Relaxed structures from a DFT study of these cases:
- HfCl4 adsorbed on a full inhibitor layer of 2,2,6,6-tetramethyl-3,5-heptanedione (enol) (bound by Hthd + NH2* → C11H19O2* + NH3; 1.7 per nm²) on amorphous Si3N4 with 4.3 NH2 and 4.3 NH per nm²
- the reaction N-H* + HfCl4 → N-HfCl3* + HCl at a full inhibitor layer of 2,2,6,6-tetramethyl-3,5-heptanedione (enol) (bound by Hthd + NH2* → C11H19O2* + NH3; 1.7 per nm²) on amorphous Si3N4 with 4.3 NH2 and 4.3 NH per nm²
- the reaction [C11H19O2]* + HfCl4 → Cl* + [C11H19O2]HfCl3 at a full inhibitor layer of 2,2,6,6-tetramethyl-3,5-heptanedione (enol) (bound by Hthd + NH2* → C11H19O2* + NH3; 1.7 per nm²) on amorphous Si3N4 with 4.3 NH2 and 4.3 NH per nm²
- HfCl4 adsorbed on a full inhibitor layer of 2,2,6,6-tetramethyl-3,5-heptanedione (enol) (bound by Hthd + NH2* → C11H19O2* + NH3; 1.7 per nm²), less one molecule per cell, on amorphous Si3N4 with 4.3 NH2 and 4.3 NH per nm²
- the reaction N-H* + HfCl4 → N-HfCl3* + HCl at a full inhibitor layer of 2,2,6,6-tetramethyl-3,5-heptanedione (enol) (bound by Hthd + NH2* → C11H19O2* + NH3; 1.7 per nm²), less one molecule per cell, on amorphous Si3N4 with 4.3 NH2 and 4.3 NH per nm²
- the reaction [C11H19O2]* + HfCl4 → Cl* + [C11H19O2]HfCl3 at a full inhibitor layer of 2,2,6,6-tetramethyl-3,5-heptanedione (enol) (bound by Hthd + NH2* → C11H19O2* + NH3; 1.7 per nm²), less one molecule per cell, on amorphous Si3N4 with 4.3 NH2 and 4.3 NH per nm²

They can include metastable forms and reference structures, such as a clean host or a free molecule. Learned potentials proposed many of the starting structures, and made any amorphous part.

A slab (C22Cl4H62HfN44O4Si31), relaxed in r2SCAN+rVV10 with the first 39 atoms held:
168
Lattice="10.7284 0 0 0.5929 10.8538 0 0 0 30" pbc="T T F"
H 2.188 4.547 6
H 5.754 2.33 6.18
H 10.494 4.261 6.169
H 3.997 7.335 6.398
H 6.981 8.052 6.418
H 3.483 2.948 6.589
H 6.258 10.457 6.727
H 5.228 4.859 6.786
Si 1.007 4.577 6.898
H 1.956 8.568 7.009
H 10.335 1.802 7.178
N 3.734 6.919 7.282
Si 5.192 1.868 7.478
N 3.711 2.662 7.536
N 8.811 6.255 7.483
H 2.967 10.382 7.474
N 5.474 0.144 7.553
H 8.732 0.884 7.606
H 11.187 8.916 7.608
N 0.959 6.191 7.706
Si 7.428 7.49 7.714
N 8.138 0.096 7.828
Si 4.791 5.75 7.882
Si 2.231 7.385 7.867
N 10.335 8.554 8.019
N 1.193 3.546 8.275
Si 10.277 6.88 8.401
N 3.258 10.443 8.433
Si 10.619 2.415 8.501
N 6.178 6.616 8.522
Si 6.697 0.455 8.707
N 6.376 2.136 8.839
Si 2.889 3.427 8.774
Si 9.291 9.658 8.783
Si 8.696 4.95 8.914
N 7.897 8.588 8.904
N 9.094 3.269 8.985
N 3.942 4.813 9.137
N 2.371 7.853 9.543
Si 2.251 0.795 9.612
N 0.527 1.131 9.563
Si 3.48 9.259 9.632
Si 7.499 3.03 9.842
N 9.786 5.987 9.782
N 7.27 4.743 9.883
N 3.065 2.265 10.002
N 4.984 8.637 9.979
Si 6.632 8.931 10.02
Si 6.421 6.201 10.217
N 9.644 10.492 10.323
N 7.102 10.533 10.351
Si 3.923 5.091 10.822
N 3.408 10.562 10.804
Si 10.525 0.246 10.906
Si 1.983 7.078 11.122
N 5.006 6.286 11.217
N 6.968 7.636 11.159
N 2.31 5.349 11.295
Si 10.033 5.744 11.428
N 7.799 2.463 11.46
Si 8.424 10.28 11.515
Si 3.655 2.452 11.622
N 4.641 3.791 11.605
Si 4.773 7.959 11.615
N 0.957 9.66 11.623
N 10.524 4.106 11.731
N 0.392 7.032 11.792
N 3.081 8.022 12.128
N 4.739 1.267 12.231
N 10.49 1.355 12.275
Si 9.448 2.786 12.259
Si 4.359 10.715 12.251
Si 1.419 4.249 12.358
N 8.657 5.942 12.432
N 8.965 8.807 12.387
Si 6.464 1.739 12.528
H 5.117 4.001 12.479
Si 10.652 8.55 12.481
N 2.217 2.708 12.589
Si 7.941 7.454 12.56
N 5.229 9.295 12.656
Si 2.154 9.361 12.841
N 7.263 0.264 12.88
H 6.167 9.512 12.973
Si 1.275 1.388 13.217
H 8.586 5.281 13.2
N 2.929 10.847 13.302
H 4.768 6.202 13.528
H 7.778 0.171 13.753
N 6.276 2.833 13.829
N 9.116 3.254 13.893
N 0.907 8.822 13.893
N 1.219 4.832 13.968
O 7.015 7.44 13.969
H 0.806 5.752 14.08
H 7.102 3.317 14.167
H 9.939 3.743 14.245
H 8.981 2.447 14.503
C 4.548 5.902 14.547
H 5.629 2.576 14.561
H 2.021 4.733 14.572
H 4.714 4.826 14.619
H 3.495 6.122 14.727
H 0.944 8.171 14.661
O 0.881 1.727 14.798
H 4.906 8.634 14.78
O 9.838 6.986 14.878
H 3.157 2.806 14.977
C 6.853 6.724 15.086
O 9.042 0.685 15.219
H 3.546 0.263 15.307
C 5.404 6.657 15.566
C 4.878 8.091 15.722
C 7.843 6.163 15.834
C 9.266 6.397 15.793
H 7.605 10.17 15.896
C 1.083 1.326 16.046
C 3.09 2.856 16.066
H 1.28 6.279 16.116
H 3.84 8.047 16.064
H 10.784 4.066 16.15
H 2.518 3.747 16.342
H 8.789 8.938 16.31
C 3.383 0.396 16.375
C 9.463 0.471 16.356
H 4.097 2.973 16.474
H 5.458 8.641 16.467
C 2.463 1.595 16.661
H 7.502 5.608 16.69
C 8.177 9.743 16.721
C 0.089 0.749 16.78
H 3.537 10.33 16.762
H 4.345 0.554 16.872
H 7.116 1.589 16.897
H 9.195 3.917 16.911
H 5.571 4.917 16.899
C 5.242 5.959 16.917
C 10.175 4.394 16.994
C 10.062 5.925 17.031
C 0.726 6.55 17.014
H 0.671 7.642 17.056
H 4.178 5.956 17.17
H 7.478 9.317 17.445
C 9.046 10.805 17.4
H 5.789 6.481 17.708
H 0.336 0.509 17.8
C 7.577 1.154 17.787
H 10.643 4.042 17.917
H 1.292 6.203 17.882
C 2.385 1.779 18.183
H 8.165 1.927 18.289
C 9.352 6.344 18.329
H 9.088 7.402 18.321
H 10.4 9.43 18.421
H 6.785 0.831 18.469
H 3.371 2.075 18.548
H 1.671 2.556 18.461
H 8.44 5.771 18.507
H 2.115 0.856 18.699
C 9.687 10.223 18.659
Cl 2.954 8.604 19.062
H 9.613 0.13 19.247
H 10.019 6.166 19.177
H 8.912 9.793 19.299
Cl 3.864 5.099 20.172
Cl 6.495 7.866 20.192
Hf 4.265 7.349 20.476
Cl 3.692 7.896 22.632

A slab (C22Cl4H62HfN44O4Si31), relaxed in r2SCAN+rVV10 with the first 39 atoms held:
168
Lattice="10.7284 0 0 0.5929 10.8538 0 0 0 30" pbc="T T F"
H 2.188 4.547 6
H 5.754 2.33 6.18
H 10.494 4.261 6.169
H 3.997 7.335 6.398
H 6.981 8.052 6.418
H 3.483 2.948 6.589
H 6.258 10.457 6.727
H 5.228 4.859 6.786
Si 1.007 4.577 6.898
H 1.956 8.568 7.009
H 10.335 1.802 7.178
N 3.734 6.919 7.282
Si 5.192 1.868 7.478
N 3.711 2.662 7.536
N 8.811 6.255 7.483
H 2.967 10.382 7.474
N 5.474 0.144 7.553
H 8.732 0.884 7.606
H 11.187 8.916 7.608
N 0.959 6.191 7.706
Si 7.428 7.49 7.714
N 8.138 0.096 7.828
Si 4.791 5.75 7.882
Si 2.231 7.385 7.867
N 10.335 8.554 8.019
N 1.193 3.546 8.275
Si 10.277 6.88 8.401
N 3.258 10.443 8.433
Si 10.619 2.415 8.501
N 6.178 6.616 8.522
Si 6.697 0.455 8.707
N 6.376 2.136 8.839
Si 2.889 3.427 8.774
Si 9.291 9.658 8.783
Si 8.696 4.95 8.914
N 7.897 8.588 8.904
N 9.094 3.269 8.985
N 3.942 4.813 9.137
N 2.371 7.853 9.543
Si 2.251 0.795 9.612
N 0.528 1.131 9.564
Si 3.479 9.259 9.633
Si 7.499 3.03 9.842
N 9.786 5.987 9.782
N 7.271 4.743 9.883
N 3.066 2.265 10.002
N 4.984 8.637 9.979
Si 6.633 8.931 10.02
Si 6.421 6.201 10.217
N 9.645 10.492 10.323
N 7.102 10.533 10.351
Si 3.923 5.09 10.822
N 3.408 10.563 10.804
Si 10.525 0.246 10.906
Si 1.983 7.077 11.121
N 5.005 6.287 11.216
N 6.969 7.636 11.159
N 2.311 5.348 11.296
Si 10.034 5.743 11.427
N 7.8 2.462 11.46
Si 8.425 10.28 11.515
Si 3.655 2.452 11.622
N 4.641 3.79 11.605
Si 4.773 7.959 11.615
N 0.958 9.66 11.624
N 10.525 4.105 11.731
N 0.393 7.032 11.79
N 3.08 8.022 12.128
N 4.739 1.266 12.232
N 10.49 1.354 12.275
Si 9.448 2.786 12.259
Si 4.358 10.715 12.252
Si 1.419 4.248 12.359
N 8.66 5.943 12.433
N 8.965 8.807 12.386
Si 6.464 1.739 12.528
H 5.116 4 12.479
Si 10.652 8.549 12.479
N 2.217 2.706 12.589
Si 7.941 7.453 12.559
N 5.228 9.294 12.657
Si 2.154 9.36 12.843
N 7.264 0.264 12.88
H 6.166 9.511 12.973
Si 1.275 1.387 13.218
H 8.584 5.28 13.199
N 2.928 10.845 13.304
H 4.771 6.206 13.519
H 7.777 0.171 13.754
N 6.277 2.834 13.829
N 9.117 3.256 13.893
N 0.906 8.816 13.892
N 1.219 4.829 13.97
O 7.016 7.441 13.969
H 0.805 5.748 14.084
H 7.105 3.317 14.165
H 9.94 3.747 14.243
H 8.984 2.45 14.504
C 4.542 5.909 14.537
H 5.634 2.576 14.563
H 2.022 4.729 14.572
H 4.695 4.83 14.607
H 3.49 6.139 14.711
H 0.941 8.162 14.658
O 0.877 1.725 14.799
H 4.91 8.636 14.792
O 9.846 6.974 14.892
H 3.173 2.77 14.964
C 6.852 6.716 15.081
O 9.031 0.697 15.225
H 3.504 0.206 15.343
C 5.403 6.65 15.56
C 4.884 8.085 15.731
C 7.84 6.147 15.825
C 9.263 6.38 15.797
H 7.627 10.125 15.887
C 1.075 1.335 16.05
C 3.104 2.837 16.051
H 1.275 6.227 16.146
H 3.847 8.043 16.076
H 10.764 4.03 16.182
H 2.544 3.74 16.312
H 8.841 8.926 16.309
C 3.357 0.376 16.408
C 9.454 0.483 16.361
H 4.111 2.946 16.462
H 5.47 8.628 16.476
C 2.456 1.595 16.667
H 7.495 5.583 16.673
C 8.204 9.714 16.716
C 0.076 0.771 16.788
H 3.506 10.329 16.833
H 4.329 0.539 16.885
H 7.081 1.55 16.88
H 9.154 3.902 16.9
H 5.561 4.897 16.874
C 5.239 5.94 16.904
C 10.137 4.367 17.01
C 10.044 5.899 17.043
C 0.716 6.505 17.04
H 0.675 7.597 17.083
H 4.176 5.942 17.16
H 7.512 9.269 17.436
C 9.041 10.798 17.4
H 5.79 6.45 17.7
H 0.321 0.539 17.81
C 7.543 1.129 17.776
H 10.575 4.009 17.945
H 1.27 6.149 17.912
C 2.374 1.811 18.184
H 8.11 1.916 18.28
C 9.326 6.334 18.331
H 9.087 7.398 18.318
H 1.679 2.613 18.44
H 10.415 9.452 18.434
H 6.752 0.792 18.452
H 3.365 2.091 18.549
H 8.4 5.782 18.499
H 2.077 0.908 18.717
C 9.686 10.233 18.665
Cl 2.854 8.612 19.109
H 9.979 6.144 19.187
H 9.594 0.152 19.253
H 8.915 9.791 19.302
Cl 6.442 7.956 20.112
Cl 3.883 5.125 20.151
Hf 4.238 7.381 20.471
Cl 3.72 7.88 22.653

A slab (C22Cl4H62HfN44O4Si31), relaxed in r2SCAN+rVV10 with the first 39 atoms held:
168
Lattice="10.7284 0 0 0.5929 10.8538 0 0 0 30" pbc="T T F"
H 2.188 4.547 6
H 5.754 2.33 6.18
H 10.494 4.261 6.169
H 3.997 7.335 6.398
H 6.981 8.052 6.418
H 3.483 2.948 6.589
H 6.258 10.457 6.727
H 5.228 4.859 6.786
Si 1.007 4.577 6.898
H 1.956 8.568 7.009
H 10.335 1.802 7.178
N 3.734 6.919 7.282
Si 5.192 1.868 7.478
N 3.711 2.662 7.536
N 8.811 6.255 7.483
H 2.967 10.382 7.474
N 5.474 0.144 7.553
H 8.732 0.884 7.606
H 11.187 8.916 7.608
N 0.959 6.191 7.706
Si 7.428 7.49 7.714
N 8.138 0.096 7.828
Si 4.791 5.75 7.882
Si 2.231 7.385 7.867
N 10.335 8.554 8.019
N 1.193 3.546 8.275
Si 10.277 6.88 8.401
N 3.258 10.443 8.433
Si 10.619 2.415 8.501
N 6.178 6.616 8.522
Si 6.697 0.455 8.707
N 6.376 2.136 8.839
Si 2.889 3.427 8.774
Si 9.291 9.658 8.783
Si 8.696 4.95 8.914
N 7.897 8.588 8.904
N 9.094 3.269 8.985
N 3.942 4.813 9.137
N 2.371 7.853 9.543
Si 2.251 0.795 9.612
N 0.528 1.131 9.563
Si 3.48 9.259 9.632
Si 7.499 3.03 9.842
N 9.786 5.987 9.782
N 7.271 4.743 9.883
N 3.065 2.265 10.002
N 4.984 8.637 9.979
Si 6.633 8.931 10.02
Si 6.421 6.201 10.217
N 9.645 10.492 10.323
N 7.102 10.533 10.351
Si 3.923 5.091 10.822
N 3.408 10.562 10.804
Si 10.525 0.246 10.906
Si 1.983 7.078 11.121
N 5.005 6.287 11.216
N 6.969 7.636 11.159
N 2.311 5.348 11.296
Si 10.033 5.744 11.428
N 7.799 2.463 11.46
Si 8.425 10.28 11.515
Si 3.655 2.453 11.623
N 4.641 3.791 11.606
Si 4.773 7.959 11.614
N 0.958 9.66 11.624
N 10.524 4.106 11.731
N 0.392 7.032 11.79
N 3.08 8.022 12.127
N 4.739 1.267 12.232
N 10.492 1.355 12.275
Si 9.448 2.785 12.259
Si 4.359 10.715 12.251
Si 1.418 4.249 12.359
N 8.659 5.944 12.435
N 8.966 8.807 12.385
Si 6.464 1.739 12.529
H 5.115 4.001 12.481
Si 10.652 8.55 12.48
N 2.217 2.708 12.591
Si 7.941 7.455 12.561
N 5.228 9.295 12.656
Si 2.154 9.36 12.842
N 7.264 0.264 12.88
H 6.166 9.511 12.973
Si 1.276 1.388 13.218
H 8.583 5.28 13.201
N 2.928 10.846 13.302
H 4.76 6.223 13.523
H 7.776 0.168 13.755
N 6.275 2.833 13.832
N 9.117 3.25 13.895
N 0.907 8.817 13.892
N 1.214 4.835 13.968
O 7.013 7.444 13.968
H 0.797 5.754 14.076
H 7.104 3.314 14.17
H 9.938 3.743 14.246
H 8.986 2.442 14.503
C 4.54 5.917 14.54
H 5.633 2.571 14.565
H 2.017 4.744 14.572
H 4.702 4.839 14.603
H 3.487 6.138 14.722
H 0.943 8.165 14.659
O 0.881 1.727 14.799
H 4.911 8.647 14.794
O 9.837 6.994 14.892
H 3.139 2.848 14.994
C 6.849 6.726 15.085
O 9.043 0.676 15.22
H 3.542 0.307 15.303
C 5.4 6.66 15.563
C 4.88 8.096 15.732
C 7.837 6.165 15.834
C 9.26 6.397 15.799
H 7.569 10.241 15.922
C 1.077 1.344 16.052
C 3.066 2.895 16.082
H 1.273 6.243 16.135
H 3.842 8.054 16.074
H 10.761 4.05 16.168
H 8.719 8.972 16.323
C 3.388 0.436 16.373
C 9.459 0.483 16.362
H 2.481 3.777 16.359
H 4.07 3.024 16.495
H 5.464 8.637 16.481
C 2.454 1.622 16.67
H 7.493 5.607 16.687
C 8.136 9.795 16.74
C 0.08 0.778 16.79
H 3.558 10.364 16.763
H 4.353 0.607 16.86
H 7.145 1.649 16.946
H 9.158 3.918 16.9
H 5.564 4.91 16.88
C 5.235 5.952 16.908
C 10.141 4.383 17.002
C 10.047 5.915 17.04
C 0.719 6.522 17.031
H 0.677 7.614 17.071
H 4.171 5.946 17.16
C 9.043 10.828 17.413
H 7.431 9.39 17.472
H 5.781 6.465 17.705
H 0.32 0.559 17.816
C 7.614 1.198 17.824
H 10.589 4.022 17.933
H 1.278 6.168 17.901
C 2.376 1.795 18.193
H 8.234 1.954 18.316
C 9.335 6.343 18.335
H 9.084 7.405 18.324
H 10.39 9.42 18.397
H 6.829 0.895 18.523
H 1.654 2.563 18.477
H 8.417 5.781 18.51
H 3.359 2.1 18.559
H 2.117 0.866 18.702
C 9.69 10.217 18.657
Cl 2.863 8.675 19.047
H 9.998 6.159 19.185
H 9.632 0.107 19.252
H 8.915 9.788 19.297
Cl 3.748 5.163 20.118
Cl 6.399 7.911 20.153
Hf 4.169 7.405 20.45
Cl 3.602 7.929 22.615

A slab (C22H62N44O4Si31), relaxed in r2SCAN+rVV10 with the first 39 atoms held:
163
Lattice="10.7284 0 0 0.5929 10.8538 0 0 0 27.5" pbc="T T F"
H 2.188 4.547 6
H 5.754 2.33 6.18
H 10.494 4.261 6.169
H 3.997 7.335 6.398
H 6.981 8.052 6.417
H 3.483 2.948 6.589
H 6.258 10.457 6.727
H 5.228 4.859 6.786
Si 1.007 4.577 6.898
H 1.956 8.568 7.009
H 10.335 1.802 7.178
N 3.734 6.919 7.282
Si 5.192 1.868 7.478
N 3.711 2.662 7.536
N 8.811 6.255 7.483
H 2.967 10.382 7.474
N 5.474 0.144 7.553
H 8.732 0.884 7.605
H 11.187 8.916 7.608
N 0.959 6.191 7.706
Si 7.428 7.49 7.714
N 8.138 0.096 7.828
Si 4.791 5.75 7.882
Si 2.231 7.385 7.867
N 10.335 8.554 8.019
N 1.193 3.546 8.275
Si 10.277 6.88 8.401
N 3.258 10.443 8.433
Si 10.619 2.415 8.501
N 6.178 6.616 8.522
Si 6.697 0.455 8.707
N 6.376 2.136 8.839
Si 2.889 3.427 8.774
Si 9.291 9.658 8.783
Si 8.696 4.95 8.914
N 7.897 8.588 8.904
N 9.094 3.269 8.985
N 3.942 4.813 9.137
N 2.371 7.853 9.543
Si 2.251 0.795 9.612
N 0.527 1.131 9.562
Si 3.48 9.258 9.632
Si 7.5 3.03 9.842
N 9.786 5.987 9.782
N 7.271 4.744 9.883
N 3.064 2.265 10.003
N 4.984 8.636 9.98
Si 6.632 8.931 10.019
Si 6.421 6.202 10.218
N 7.101 10.533 10.349
N 9.643 10.492 10.323
Si 3.923 5.091 10.822
N 3.409 10.562 10.804
Si 10.524 0.246 10.904
Si 1.983 7.078 11.122
N 5.006 6.286 11.217
N 6.968 7.636 11.16
N 2.31 5.349 11.296
Si 10.034 5.745 11.429
N 7.8 2.464 11.46
Si 8.423 10.279 11.514
Si 3.653 2.453 11.623
N 4.639 3.791 11.606
Si 4.774 7.959 11.616
N 0.958 9.661 11.62
N 10.524 4.107 11.733
N 0.393 7.033 11.792
N 3.081 8.022 12.127
N 4.739 1.268 12.231
N 10.489 1.355 12.273
Si 9.448 2.787 12.259
Si 4.36 10.716 12.252
Si 1.419 4.25 12.361
N 8.658 5.944 12.434
N 8.965 8.807 12.385
Si 6.464 1.739 12.526
H 5.116 4.001 12.479
Si 10.652 8.552 12.48
N 2.215 2.708 12.592
Si 7.941 7.454 12.562
N 5.228 9.294 12.659
Si 2.156 9.363 12.838
N 7.26 0.263 12.877
H 6.165 9.51 12.979
Si 1.273 1.387 13.216
H 8.585 5.281 13.201
N 2.93 10.848 13.302
H 4.774 6.192 13.532
H 7.777 0.172 13.75
N 6.278 2.832 13.829
N 9.116 3.256 13.895
N 0.91 8.826 13.89
N 1.221 4.834 13.973
O 7.008 7.437 13.967
H 0.812 5.756 14.082
H 7.102 3.321 14.165
H 9.94 3.741 14.25
H 8.974 2.448 14.5
H 5.629 2.58 14.56
H 2.028 4.736 14.571
H 4.725 4.808 14.616
C 4.557 5.885 14.551
H 3.503 6.101 14.734
H 0.944 8.176 14.658
O 0.866 1.716 14.797
H 4.877 8.605 14.791
O 9.84 7.021 14.872
H 3.191 2.699 14.96
C 6.857 6.726 15.09
O 9.024 0.673 15.19
H 3.41 0.111 15.387
C 5.41 6.637 15.573
C 4.871 8.066 15.736
C 7.857 6.191 15.844
C 9.275 6.444 15.798
H 7.538 10.251 15.884
C 3.112 2.786 16.045
C 1.044 1.339 16.053
H 1.295 6.348 16.129
H 3.84 8.011 16.098
H 10.819 4.138 16.183
C 9.412 0.517 16.348
H 2.572 3.708 16.281
C 3.287 0.322 16.449
H 8.671 9.006 16.391
H 4.117 2.879 16.464
H 5.459 8.626 16.466
C 2.424 1.575 16.678
H 7.524 5.641 16.706
C 8.077 9.851 16.744
C 10.756 0.805 16.79
H 7.088 1.715 16.79
H 4.272 0.475 16.901
H 9.224 3.986 16.928
H 5.62 4.892 16.882
C 5.263 5.924 16.92
H 3.418 10.304 16.915
C 10.2 4.468 17.019
C 10.076 5.999 17.043
C 0.735 6.637 17.019
H 0.669 7.728 17.032
H 4.201 5.892 17.174
C 8.37 0.065 17.391
H 7.348 9.485 17.472
C 7.522 1.309 17.708
H 5.785 6.451 17.723
H 0.254 0.598 17.822
H 1.303 6.316 17.896
H 10.659 4.125 17.951
C 2.336 1.82 18.191
H 8.125 2.088 18.182
C 9.362 6.425 18.337
H 9.092 7.482 18.319
H 6.71 1.044 18.392
H 1.649 2.634 18.428
H 8.455 5.847 18.519
H 10.267 9.56 18.494
H 3.329 2.091 18.558
H 2.024 0.929 18.737
C 9.566 10.376 18.686
H 10.031 6.259 19.186
H 9.495 0.296 19.253
H 8.77 9.987 19.326

A slab (C22H62N44O4Si31), relaxed in r2SCAN+rVV10 with the first 39 atoms held:
163
Lattice="10.7284 0 0 0.5929 10.8538 0 0 0 27.5" pbc="T T F"
H 2.188 4.547 6
H 5.754 2.33 6.18
H 10.494 4.261 6.169
H 3.997 7.335 6.398
H 6.981 8.052 6.417
H 3.483 2.948 6.589
H 6.258 10.457 6.727
H 5.228 4.859 6.786
Si 1.007 4.577 6.898
H 1.956 8.568 7.009
H 10.335 1.802 7.178
N 3.734 6.919 7.282
Si 5.192 1.868 7.478
N 3.711 2.662 7.536
N 8.811 6.255 7.483
H 2.967 10.382 7.474
N 5.474 0.144 7.553
H 8.732 0.884 7.605
H 11.187 8.916 7.608
N 0.959 6.191 7.706
Si 7.428 7.49 7.714
N 8.138 0.096 7.828
Si 4.791 5.75 7.882
Si 2.231 7.385 7.867
N 10.335 8.554 8.019
N 1.193 3.546 8.275
Si 10.277 6.88 8.401
N 3.258 10.443 8.433
Si 10.619 2.415 8.501
N 6.178 6.616 8.522
Si 6.697 0.455 8.707
N 6.376 2.136 8.839
Si 2.889 3.427 8.774
Si 9.291 9.658 8.783
Si 8.696 4.95 8.914
N 7.897 8.588 8.904
N 9.094 3.269 8.985
N 3.942 4.813 9.137
N 2.371 7.853 9.543
Si 2.25 0.795 9.613
N 0.526 1.129 9.561
Si 3.479 9.26 9.635
Si 7.5 3.03 9.84
N 9.787 5.987 9.781
N 7.27 4.744 9.882
N 3.064 2.264 10.001
N 4.983 8.639 9.983
Si 6.632 8.931 10.02
Si 6.42 6.202 10.217
N 7.101 10.533 10.35
N 9.644 10.487 10.324
Si 3.923 5.09 10.822
N 3.405 10.563 10.809
Si 10.523 0.245 10.903
Si 1.983 7.079 11.123
N 5.005 6.287 11.214
N 6.968 7.636 11.16
N 2.312 5.35 11.299
Si 10.036 5.745 11.427
N 7.803 2.461 11.455
Si 8.423 10.277 11.516
Si 3.652 2.452 11.622
N 4.64 3.789 11.602
Si 4.774 7.959 11.618
N 0.958 9.662 11.626
N 10.528 4.108 11.731
N 0.393 7.035 11.791
N 3.08 8.023 12.129
N 4.737 1.267 12.233
N 10.487 1.356 12.268
Si 9.448 2.788 12.255
Si 4.358 10.714 12.259
Si 1.42 4.249 12.361
N 8.661 5.941 12.432
N 8.964 8.805 12.39
Si 6.464 1.739 12.522
H 5.122 3.995 12.473
Si 10.651 8.551 12.483
N 2.213 2.706 12.587
Si 7.94 7.449 12.562
N 5.225 9.291 12.667
Si 2.154 9.363 12.844
N 7.258 0.262 12.876
H 6.164 9.509 12.981
Si 1.27 1.388 13.211
H 8.588 5.276 13.197
N 2.93 10.848 13.316
H 4.809 6.16 13.492
H 7.771 0.176 13.752
N 6.29 2.844 13.813
N 9.119 3.263 13.887
N 0.907 8.824 13.894
N 1.22 4.827 13.977
O 7.01 7.415 13.968
H 7.12 3.333 14.135
H 0.796 5.743 14.091
H 9.945 3.742 14.244
H 8.968 2.459 14.496
C 4.554 5.856 14.501
H 5.652 2.6 14.556
H 2.038 4.754 14.564
H 4.676 4.772 14.56
H 3.506 6.115 14.659
H 0.938 8.177 14.666
O 0.832 1.716 14.788
H 3.536 1.832 14.808
H 4.897 8.557 14.833
O 9.847 7.004 14.886
C 6.86 6.672 15.072
O 8.965 0.715 15.202
C 5.414 6.562 15.55
H 2.928 3.273 15.633
C 3.344 2.276 15.784
C 7.861 6.133 15.82
C 9.276 6.406 15.796
C 4.885 7.988 15.762
H 3.672 10.391 15.766
H 7.556 10.137 15.87
C 1.026 1.269 16.017
H 3.854 7.931 16.121
H 10.825 4.089 16.22
H 1.294 6.298 16.158
C 9.378 0.504 16.343
H 4.297 2.384 16.311
H 8.751 8.95 16.377
H 5.477 8.519 16.509
C 2.422 1.409 16.637
C 3.032 0.003 16.749
H 7.01 1.608 16.748
H 7.527 5.559 16.667
C 8.112 9.761 16.731
C 10.74 0.734 16.757
H 5.621 4.771 16.793
H 9.203 3.949 16.904
C 5.261 5.8 16.868
C 10.178 4.426 17.032
C 10.063 5.957 17.049
C 0.725 6.589 17.041
H 4.196 5.755 17.113
H 0.663 7.681 17.053
H 4.047 0.074 17.151
C 8.347 0.019 17.382
H 3.033 10.219 17.409
H 7.401 9.356 17.455
C 7.439 1.224 17.678
H 5.774 6.297 17.695
H 0.268 0.458 17.766
H 1.28 6.267 17.925
C 2.344 2.046 18.034
H 1.928 3.054 17.982
H 10.597 4.079 17.98
H 7.995 2.031 18.164
H 6.625 0.924 18.343
C 9.335 6.39 18.333
H 9.08 7.451 18.313
H 3.354 2.115 18.446
H 8.418 5.824 18.501
H 10.264 9.558 18.516
H 1.743 1.461 18.73
C 9.55 10.367 18.689
H 9.467 0.309 19.237
H 9.989 6.214 19.191
H 8.759 9.98 19.336
